Relaxed surfaces of TaSb2Ni9 (Pmmn)

Miller indices refer to the conventional cell with roughly a = 15.6 Å, b = 4.2 Å, c = 4.5 Å. A slab's termination, or an adsorbate's site, needn't be the most stable one. Unless it was free, the lattice is the bulk crystal's, which may come from another functional.

A (511) slab (90 Ni, 20 Sb and 10 Ta atoms), relaxed in r2SCAN with the first 45 atoms held:
120
Lattice="6.1746 0 0 2.1107 21.9043 0 0 0 25.8412" pbc="T T F"
Ni 4.386 12.174 10.935
Ni 5.99 10.175 11.075
Ni 6.336 13.839 11.081
Sb 1.478 8.128 11.245
Sb 1.805 11.844 11.277
Ni 3.122 6.132 11.441
Ni 3.468 9.797 11.447
Ni 5.071 7.798 11.587
Ni 4.82 4.101 11.674
Ni 0.23 2.145 11.831
Ni 0.601 5.759 11.82
Sb 1.869 0.153 12.024
Ta 2.226 3.775 12.003
Ni 3.884 1.77 12.208
Ni 5.599 20.038 12.165
Ni 7.278 17.99 12.355
Ni 7.573 21.719 12.357
Ni 2.681 16.035 12.504
Ni 3.077 19.671 12.547
Ta 4.339 14.029 12.709
Sb 4.697 17.652 12.688
Ni 5.964 12.046 12.892
Ni 6.336 15.659 12.881
Ni 1.745 13.704 13.038
Ni 1.494 10.007 13.125
Ni 3.098 8.008 13.265
Ni 3.444 11.672 13.271
Sb 4.761 5.961 13.435
Sb 5.087 9.677 13.467
Ni 6.404 3.965 13.631
Ni 6.75 7.63 13.637
Ni 2.179 5.631 13.777
Ni 1.928 1.934 13.864
Ni 3.884 3.592 14.011
Ni 5.623 21.883 14.021
Ta 5.509 1.608 14.194
Sb 7.262 19.89 14.214
Ni 2.707 17.871 14.355
Ni 3.103 21.507 14.398
Ni 4.386 15.823 14.545
Ni 4.681 19.552 14.547
Ni 5.964 13.868 14.694
Ni 6.36 17.504 14.737
Ta 1.447 11.862 14.899
Sb 1.805 15.485 14.879
Sb 1.477 4.356 7.474
Ni 5.999 6.407 7.658
Ta 1.789 7.964 7.933
Ni 3.081 2.397 7.974
Ni 3.479 6.109 7.951
Sb 4.3 21.834 8.004
Ni 4.773 0.318 8.149
Ni 5.091 4.136 8.076
Ni 0.632 2.035 8.292
Ni 2.28 20.289 8.257
Ta 3.939 18.338 8.464
Ni 5.974 19.913 8.544
Ni 5.605 16.43 8.597
Ni 7.56 17.946 8.658
Sb 4.704 14.022 8.848
Ni 7.291 14.368 8.826
Sb 4.349 10.323 8.941
Ni 3.052 16.024 8.906
Ni 2.678 12.378 8.981
Ni 5.953 8.364 9.216
Ni 1.781 9.98 9.304
Ni 6.331 12.008 9.317
Ni 1.568 6.198 9.515
Ni 3.104 4.268 9.639
Ni 3.502 7.984 9.634
Sb 4.788 2.252 9.805
Ta 5.11 5.926 9.864
Ni 0.283 0.265 10.007
Ni 0.623 3.93 10.02
Ni 4.028 20.15 10.128
Ni 2.175 1.966 10.208
Ni 5.577 18.19 10.34
Ni 5.931 21.815 10.379
Ta 7.257 16.178 10.504
Sb 7.576 19.795 10.524
Ni 2.738 14.214 10.703
Ni 3.082 17.828 10.715
Ni 4.654 15.817 10.837
Ni 3.091 9.866 15.046
Ni 3.476 13.481 15.073
Ni 4.796 7.846 15.306
Ni 5.02 11.56 15.252
Ni 6.368 5.821 15.441
Ni 6.715 9.51 15.43
Sb 1.89 3.816 15.61
Sb 2.174 7.504 15.692
Ni 3.565 1.819 15.824
Ni 3.926 5.462 15.865
Ni 5.468 3.472 15.981
Ni 7.357 21.695 16.026
Ni 0.953 1.466 16.18
Ni 2.703 19.693 16.23
Ta 4.707 21.404 16.346
Ni 5.972 15.69 16.437
Ni 1.814 17.377 16.584
Sb 4.41 17.724 16.644
Ni 6.413 19.347 16.607
Ni 1.489 13.633 16.674
Ni 3.086 11.711 16.843
Ni 3.479 15.306 16.769
Ta 4.702 9.689 16.995
Ni 6.333 7.788 17.218
Ni 6.767 11.334 17.156
Sb 5.105 13.38 17.239
Ni 2.167 9.506 17.302
Ni 1.907 5.588 17.394
Ni 3.868 7.394 17.546
Ni 3.561 3.662 17.586
Ni 1.01 3.291 17.91
Ni 2.737 21.55 17.88
Sb 5.177 1.686 18.018
Sb 5.536 5.474 17.983
Ni 2.558 1.337 18.054
Ni 4.406 19.806 18.087
Ni 6.351 21.223 18.158

A (411) slab (90 Ni, 20 Sb and 10 Ta atoms), relaxed in r2SCAN:
120
Lattice="6.1746 0 0 -0.7813 19.8585 0 0 0 26.683" pbc="T T F"
Ni 5.082 0.7 7.645
Ni 2.701 9.218 7.748
Ni 2.344 19.173 7.742
Sb 4.374 7.2 7.764
Ta 4.683 10.771 7.838
Ni -0.202 18.868 8.049
Ni 0.203 8.951 8.073
Sb 1.419 16.838 8.13
Ni 4.03 17.205 8.053
Ni 1.814 7.019 8.405
Ni 5.556 15.269 8.409
Ni -0.175 5.334 8.463
Sb 1.05 13.221 8.522
Sb 5.087 2.948 8.806
Ni 3.53 5.007 8.832
Ni 3.066 14.926 8.764
Ni 1.521 3.28 8.861
Ni 4.669 12.929 8.963
Ni 3.085 1.338 9.061
Ni 2.661 11.32 9.057
Ni 0.616 1.032 9.466
Ni 0.215 10.991 9.541
Ni 4.46 9.22 9.627
Ta 3.998 19.185 9.574
Ni -0.536 17.259 9.947
Ni 1.346 18.932 9.921
Ni -0.173 7.323 9.953
Ta 1.828 8.986 10.01
Sb 1.514 5.329 10.323
Ni 1.119 15.288 10.339
Ni 3.006 16.952 10.333
Ni 3.517 7.031 10.365
Ni 3.202 3.363 10.703
Ni 2.679 13.308 10.651
Ni 5.077 5.1 10.757
Sb 4.683 14.995 10.757
Ni 4.821 1.382 11.088
Ni 0.537 3.049 11.12
Sb 4.356 11.329 11.104
Ni 0.185 13.017 11.079
Sb 2.207 1.093 11.483
Ni 1.796 11.056 11.502
Ni -0.563 19.301 11.542
Ni -0.161 9.366 11.563
Ta 1.076 17.326 11.943
Ni 3.047 18.992 11.947
Ni 1.544 7.322 11.985
Ni 3.489 9.05 11.977
Ni 3.131 5.42 12.35
Ta 5.111 7.086 12.337
Ni 2.676 15.368 12.325
Ni 4.621 17.053 12.282
Ni 0.152 15.061 12.731
Sb 4.774 3.454 12.76
Ni 0.595 5.108 12.751
Ni 4.377 13.367 12.768
Ni 0.222 1.48 13.146
Ni 2.165 3.183 13.096
Ni -0.184 11.424 13.118
Sb 1.793 13.108 13.141
Ni 3.842 1.169 13.537
Sb 1.49 9.399 13.542
Ni 3.466 11.083 13.565
Ni 1.117 19.324 13.587
Ni 5.08 9.141 13.915
Ni 2.687 17.399 13.932
Sb 4.684 19.053 13.923
Ni 3.131 7.446 13.952
Ta 4.346 15.422 14.346
Ni 0.151 17.087 14.333
Ni 4.836 5.455 14.401
Ni 0.607 7.139 14.358
Ni 0.235 3.516 14.736
Ta 2.207 5.182 14.74
Ni -0.206 13.457 14.706
Ni 1.739 15.185 14.698
Ni 3.846 3.206 15.141
Ni 3.444 13.141 15.12
Sb 1.856 1.556 15.2
Ni 1.486 11.451 15.181
Ni 5.417 1.267 15.595
Ni 3.098 9.491 15.603
Sb 5.101 11.179 15.579
Ni 2.746 19.458 15.563
Sb 4.775 7.512 15.926
Ni 4.38 17.408 15.926
Ni 0.604 9.199 16.032
Ni 0.081 19.144 15.98
Ni 0.276 5.555 16.35
Ni 2.164 7.219 16.344
Ni -0.235 15.476 16.318
Sb 1.768 17.178 16.36
Ni 3.819 5.248 16.736
Ta 1.454 13.521 16.673
Ni 3.455 15.184 16.73
Ni 1.936 3.575 16.762
Ta 5.459 3.322 17.109
Ni 3.068 11.516 17.142
Ni 4.998 13.288 17.056
Ni 3.448 1.617 17.217
Ni 0.979 1.31 17.622
Ni 0.622 11.187 17.626
Ni 4.789 9.578 17.72
Ni 1.762 19.227 17.822
Ni 0.216 7.581 17.919
Ni -0.247 17.501 17.851
Sb 4.37 19.559 17.877
Sb 2.232 9.286 18.161
Ni 3.458 17.173 18.22
Ni 3.901 7.239 18.274
Ni 1.469 15.489 18.278
Ni 3.485 3.639 18.634
Ni 5.427 5.302 18.63
Sb 1.864 5.669 18.553
Ni 3.08 13.557 18.61
Ta 4.774 11.736 18.845
Ni 0.938 3.335 18.941
Ni 0.581 13.289 18.935
Sb 5.083 15.307 18.919
Ni 5.157 1.949 19.038

A (011) slab (72 Ni, 16 Sb and 8 Ta atoms), relaxed in r2SCAN:
96
Lattice="6.1746 0 0 0 15.5714 0 0 0 26.7387" pbc="T T F"
Ni 0.374 2.649 7.642
Ni 0.374 5.137 7.642
Ni 0.631 10.417 7.69
Ni 0.631 12.94 7.69
Ni 0.47 7.827 7.753
Ni 0.47 15.53 7.753
Sb 4.594 9.175 8.322
Sb 4.594 14.182 8.322
Ni 4.803 1.305 8.615
Ta 4.662 3.893 8.587
Ni 4.803 6.48 8.615
Ni 4.915 11.679 8.68
Sb 2.279 1.351 8.81
Sb 2.279 6.434 8.81
Ni 2.11 3.893 8.972
Ni 2.161 9.103 9.009
Ta 2.267 11.679 9.015
Ni 2.161 14.254 9.009
Ni 0.171 2.607 10.047
Ni 0.171 5.179 10.047
Ni 0.172 7.82 10.108
Ni 0.24 10.374 10.088
Ni 0.24 12.983 10.088
Ni 0.172 15.537 10.108
Ni 3.809 2.6 10.547
Ni 3.809 5.185 10.547
Ni 3.842 7.822 10.527
Ni 3.842 15.535 10.527
Ni 3.914 10.379 10.561
Ni 3.914 12.978 10.561
Ni 1.883 1.333 11.504
Ni 1.883 6.452 11.504
Ta 1.822 3.893 11.578
Sb 1.889 9.111 11.612
Ni 1.958 11.679 11.581
Sb 1.889 14.246 11.612
Ni 5.386 3.893 12.02
Sb 5.46 1.323 12.09
Sb 5.46 6.463 12.09
Ni 5.455 9.117 12.06
Ta 5.519 11.679 12.094
Ni 5.455 14.24 12.06
Ni 3.484 -0.001 13.109
Ni 3.442 2.616 13.085
Ni 3.442 5.169 13.085
Ni 3.484 7.786 13.109
Ni 3.524 10.395 13.138
Ni 3.524 12.962 13.138
Ni 0.971 0.001 13.63
Ni 0.93 2.61 13.601
Ni 0.93 5.176 13.601
Ni 0.971 7.785 13.63
Ni 1.013 10.402 13.653
Ni 1.013 12.955 13.653
Ta 5.11 3.893 14.645
Sb 5.17 9.109 14.648
Sb 5.17 14.249 14.648
Ni 5.174 1.331 14.678
Ni 5.174 6.455 14.678
Ni 5.243 11.679 14.719
Sb 2.566 1.325 15.126
Sb 2.566 6.46 15.126
Ni 2.497 3.893 15.157
Ni 2.572 9.119 15.235
Ta 2.633 11.679 15.161
Ni 2.572 14.238 15.235
Ni 0.612 0.036 16.212
Ni 0.541 2.594 16.178
Ni 0.541 5.192 16.178
Ni 0.612 7.75 16.212
Ni 0.646 10.386 16.191
Ni 0.646 12.971 16.191
Ni 4.283 0.035 16.631
Ni 4.283 7.751 16.631
Ni 4.214 2.588 16.65
Ni 4.214 5.197 16.65
Ni 4.283 10.393 16.691
Ni 4.283 12.964 16.691
Ni 2.294 1.317 17.73
Ta 2.187 3.893 17.724
Ni 2.294 6.468 17.73
Ni 2.344 11.679 17.767
Sb 2.175 9.137 17.929
Sb 2.175 14.22 17.929
Ni 5.714 3.893 18.058
Ni 5.826 9.091 18.123
Ni 5.826 14.266 18.123
Ta 5.967 11.679 18.152
Sb 6.035 1.39 18.417
Sb 6.035 6.396 18.417
Ni 3.985 0.042 18.986
Ni 3.824 2.631 19.049
Ni 3.824 5.155 19.049
Ni 3.985 7.744 18.986
Ni 4.081 10.434 19.097
Ni 4.081 12.923 19.097

A (210) slab (54 Ni, 12 Sb and 6 Ta atoms), relaxed in r2SCAN:
72
Lattice="4.5021 0 0 0 17.7171 0 0 0 26.6335" pbc="T T F"
Sb 2.987 9.433 7.553
Ni 2.824 0.763 7.804
Sb 0.634 17.093 8.13
Ni 0.781 10.581 8.237
Ni 0.637 1.883 8.309
Ta 2.936 2.947 8.828
Ni 3.053 11.664 8.768
Ni 3.788 7.37 8.865
Ni 2.875 16.317 8.96
Ni 0.78 12.765 9.325
Ni 0.722 4.147 9.351
Ni 1.442 8.409 9.357
Ni 3.036 5.213 9.817
Sb 2.994 13.975 9.773
Ni 3.737 0.739 9.989
Ni 3.824 9.626 10.016
Ni 0.688 15.417 10.268
Ni 1.42 1.84 10.547
Ni 0.757 6.31 10.499
Ta 1.536 10.726 10.565
Ni 3.76 3.045 11.158
Sb 2.994 7.481 11.197
Ni 3.798 11.895 11.184
Ni 3.027 16.394 11.256
Sb 1.512 4.157 11.749
Ni 0.751 17.492 11.702
Ni 0.755 8.606 11.82
Ni 1.475 13.059 11.76
Ni 3.775 14.205 12.291
Ta 3.019 0.89 12.376
Ni 3.753 5.329 12.4
Ni 3.108 9.753 12.446
Ni 0.746 2.039 12.974
Ni 1.416 6.486 13.025
Ni 0.759 10.897 13.008
Sb 1.462 15.328 12.988
Ni 3.086 3.168 13.608
Sb 3.04 12.043 13.645
Ni 3.743 16.474 13.625
Ni 3.756 7.615 13.659
Ni 0.749 4.325 14.234
Ni 1.394 17.618 14.188
Ta 1.483 8.764 14.257
Ni 0.727 13.166 14.343
Ni 3.747 1.048 14.814
Sb 2.991 5.497 14.885
Ni 3.751 9.879 14.931
Ni 3.027 14.312 14.873
Sb 1.508 2.173 15.436
Ni 1.475 10.977 15.378
Ni 0.704 15.476 15.449
Ni 0.742 6.609 15.475
Ni 3.746 3.344 16.134
Ni 3.082 7.814 16.087
Ta 2.966 16.645 16.069
Ni 3.814 11.954 16.366
Ni 0.678 0.028 16.618
Ni 0.765 8.915 16.645
Ni 1.466 4.441 16.817
Sb 1.508 13.396 16.861
Ni 3.061 1.245 17.277
Ni 3.78 5.507 17.283
Ni 3.722 14.606 17.309
Ni 1.627 11.054 17.673
Ni 0.714 2.284 17.768
Ta 1.566 6.707 17.806
Ni 1.449 15.707 17.865
Ni 3.865 7.771 18.324
Ni 3.721 16.79 18.397
Sb 3.868 10.278 18.503
Ni 1.678 8.891 18.829
Sb 1.515 0.221 19.08

A (100) slab (18 Ni, 4 Sb and 2 Ta atoms), relaxed in r2SCAN with the first 8 atoms held:
24
Lattice="4.2257 0 0 0 4.5021 0 0 0 29.1488" pbc="T T F"
Ni 1.056 0.703 12.628
Ni 3.169 3.732 12.627
Sb 3.169 1.484 13.907
Ni 1.056 3.041 13.913
Ni 1.056 0.738 15.236
Ni 3.169 3.764 15.243
Ni 3.169 1.461 16.566
Sb 1.056 3.019 16.572
Ni 1.056 0.536 7.674
Ni 3.169 3.794 7.658
Sb 3.169 1.53 8.639
Ni 1.056 2.976 8.801
Ni 1.056 0.676 10.11
Ni 3.169 3.711 10.104
Ni 3.169 1.385 11.287
Ta 1.056 2.96 11.355
Ni 3.169 3.805 17.831
Ni 1.056 0.769 17.851
Ta 3.169 1.541 19.133
Ni 1.056 3.106 19.172
Ni 3.169 3.843 20.388
Ni 1.056 0.751 20.46
Ni 3.169 1.577 21.542
Sb 1.056 3.054 21.83

A (111) slab (72 Ni, 16 Sb and 8 Ta atoms), relaxed in r2SCAN:
96
Lattice="6.1746 0 0 2.892 15.8733 0 0 0 28.5217" pbc="T T F"
Ni 0.41 1.705 7.755
Ni 6.569 4.084 8.17
Ni 4.75 0.194 8.448
Sb 2.203 0.015 8.595
Ni 6.663 6.675 8.765
Ta 4.657 2.679 8.888
Ni 2.14 2.55 9.25
Ni 6.826 9.236 9.175
Ni 4.816 5.202 9.372
Sb 2.295 5.093 9.547
Ni 3.021 14.557 9.547
Sb 4.61 7.894 9.562
Ni 6.822 11.726 9.601
Ni 6.693 14.295 9.985
Ni 6.319 1.142 10.062
Ni 2.18 7.698 10.223
Ni 4.957 10.284 10.396
Ni 6.359 3.641 10.536
Sb 4.64 12.782 10.526
Ni 3.765 1.01 10.55
Ta 2.286 10.223 10.709
Ni 3.808 3.552 11.044
Ni 6.371 6.207 11.075
Ni 8.341 12.766 11.126
Ni 4.749 15.43 11.244
Ni 3.853 6.141 11.484
Ni 6.431 8.717 11.517
Ta 1.812 2.061 11.796
Sb 8.321 15.325 11.802
Ni 3.929 8.649 11.982
Ni 6.469 11.279 12.013
Ni 5.365 1.984 12.231
Ni 1.883 4.593 12.206
Ni 6.31 13.795 12.436
Ni 3.926 11.198 12.478
Sb 5.463 4.498 12.77
Sb 1.903 7.187 12.781
Ni 3.417 0.5 13.032
Ni 3.85 13.716 12.959
Ni 5.465 7.115 13.219
Ni 1.975 9.715 13.224
Ni 0.91 0.408 13.532
Ni 3.436 3.022 13.513
Ta 5.536 9.624 13.727
Sb 8.084 12.251 13.755
Ni 0.914 2.928 14.015
Ni 3.486 5.593 14.006
Ni 5.496 12.157 14.189
Ni 8.025 14.805 14.332
Ni 7.143 5.496 14.516
Ni 3.54 8.161 14.507
Ta 5.094 1.464 14.795
Sb 5.438 14.711 14.767
Ni 7.194 8.066 15.009
Ni 3.545 10.681 14.99
Ni 2.48 1.374 15.298
Ni 5.164 3.974 15.303
Ni 7.212 10.589 15.49
Ni 3.497 13.246 15.563
Sb 2.551 3.901 15.741
Sb 5.166 6.59 15.751
Ni 3.42 15.764 16.044
Ni 7.212 13.167 16.085
Ni 2.571 6.496 16.316
Ni 5.264 9.104 16.29
Ni 0.526 2.439 16.54
Ni 7.052 15.683 16.508
Ta 2.642 9.028 16.726
Sb 5.2 11.637 16.72
Ni 4.198 2.372 17.005
Ni 6.777 4.947 17.038
Ni 2.597 11.532 17.278
Ni 4.258 4.882 17.446
Ni 5.18 14.196 17.396
Ni 6.821 7.537 17.478
Ta 2.168 0.866 17.813
Ni 4.27 7.448 17.985
Ni 6.865 10.079 17.971
Sb 2.707 14.18 17.996
Ni 5.672 0.805 18.125
Ni 2.274 3.391 18.299
Ni 4.311 9.947 18.459
Ni 6.828 12.667 18.537
Ni 6.7 15.236 18.921
Sb 6.019 3.195 18.96
Sb 2.16 5.995 18.975
Ni 4.326 12.405 18.974
Ni 5.813 5.886 19.149
Ni 3.803 1.852 19.346
Ni 2.315 8.539 19.272
Ta 5.973 8.41 19.633
Ni 3.966 4.413 19.757
Sb 2.252 11.074 19.926
Ni 5.88 10.895 20.074
Ni 4.06 7.005 20.352
Ni 4.045 9.384 20.767

A (410) slab (72 Ni, 16 Sb and 8 Ta atoms), relaxed in r2SCAN:
96
Lattice="4.5021 0 0 0 22.9821 0 0 0 26.8061" pbc="T T F"
Ni 0.846 6.165 7.735
Ni 0.709 17.704 7.703
Sb 1.404 15.191 7.874
Ni 1.516 3.865 8.12
Ni 3.132 6.932 8.447
Ni 1.014 1.344 8.598
Ta 2.994 18.544 8.558
Ni 0.605 12.901 8.655
Sb 1.443 21.823 8.696
Ni 3.834 4.708 8.939
Ni 3.665 16.154 8.907
Sb 3.261 2.268 9.081
Ni 1.369 10.536 9.056
Ni 0.836 7.988 9.336
Ni 0.714 19.529 9.298
Ni 2.981 13.78 9.405
Ni 3.765 22.822 9.756
Ta 1.574 5.574 9.901
Ni 3.691 11.366 9.875
Ni 1.437 17.011 9.867
Sb 3.081 8.901 10.051
Ni 3.031 20.388 10.19
Ni 0.866 3.118 10.346
Ni 0.656 14.685 10.379
Ni 1.5 0.689 10.829
Ni 3.841 6.479 10.812
Ni 3.758 17.944 10.785
Sb 1.48 12.23 10.858
Ni 3.165 3.962 11.236
Ni 0.74 21.251 11.184
Ni 0.692 9.748 11.278
Ta 2.958 15.505 11.292
Ni 3.797 1.603 11.66
Ni 1.48 7.367 11.741
Sb 1.501 18.811 11.698
Ni 3.718 13.102 11.786
Ni 0.794 4.892 12.228
Ni 3.039 10.659 12.246
Ni 0.696 16.404 12.244
Sb 3.04 22.15 12.191
Ni 3.741 8.245 12.646
Ta 1.528 2.458 12.671
Ni 1.379 13.968 12.739
Ni 3.769 19.707 12.681
Ni 0.78 0.036 13.149
Sb 3.037 5.766 13.122
Ni 0.699 11.551 13.203
Ni 3.043 17.261 13.177
Ni 3.804 3.334 13.603
Ni 1.459 20.606 13.629
Sb 1.465 9.119 13.684
Ni 3.722 14.848 13.658
Ni 3.123 0.917 14.067
Ta 2.974 12.427 14.136
Ni 0.733 18.16 14.126
Ni 0.761 6.64 14.16
Ni 1.463 4.226 14.561
Ni 3.708 9.992 14.578
Sb 1.462 15.717 14.615
Ni 3.806 21.462 14.562
Ni 0.784 1.782 15.02
Ni 3.022 7.518 15.065
Ni 0.705 13.281 15.146
Sb 3.001 19.055 15.108
Ni 3.81 5.136 15.528
Ta 1.544 22.362 15.514
Ni 1.337 10.923 15.57
Ni 3.762 16.615 15.622
Sb 3.022 2.655 15.948
Ni 0.661 8.406 15.994
Ni 3.002 14.196 15.977
Ni 0.744 19.923 16.021
Ni 3.847 0.199 16.427
Ni 3.636 11.767 16.46
Ni 1.471 17.479 16.616
Sb 1.421 5.983 16.755
Ni 0.811 3.518 16.931
Ta 2.928 9.311 16.906
Ni 3.065 20.856 16.939
Ni 0.737 15.045 17.051
Ni 1.521 1.104 17.401
Ni 3.666 6.896 17.47
Ni 3.788 18.337 17.508
Sb 1.241 12.616 17.726
Ni 3.133 4.348 17.75
Ni 0.668 10.177 17.867
Ni 0.837 21.713 17.899
Sb 3.06 16.044 18.111
Ni 3.897 1.984 18.151
Ni 3.488 13.54 18.208
Ta 1.508 19.322 18.248
Ni 1.37 7.953 18.359
Ni 2.986 11.019 18.686
Sb 3.098 22.675 18.932
Ni 3.656 8.719 19.071
Ni 3.793 20.163 19.103
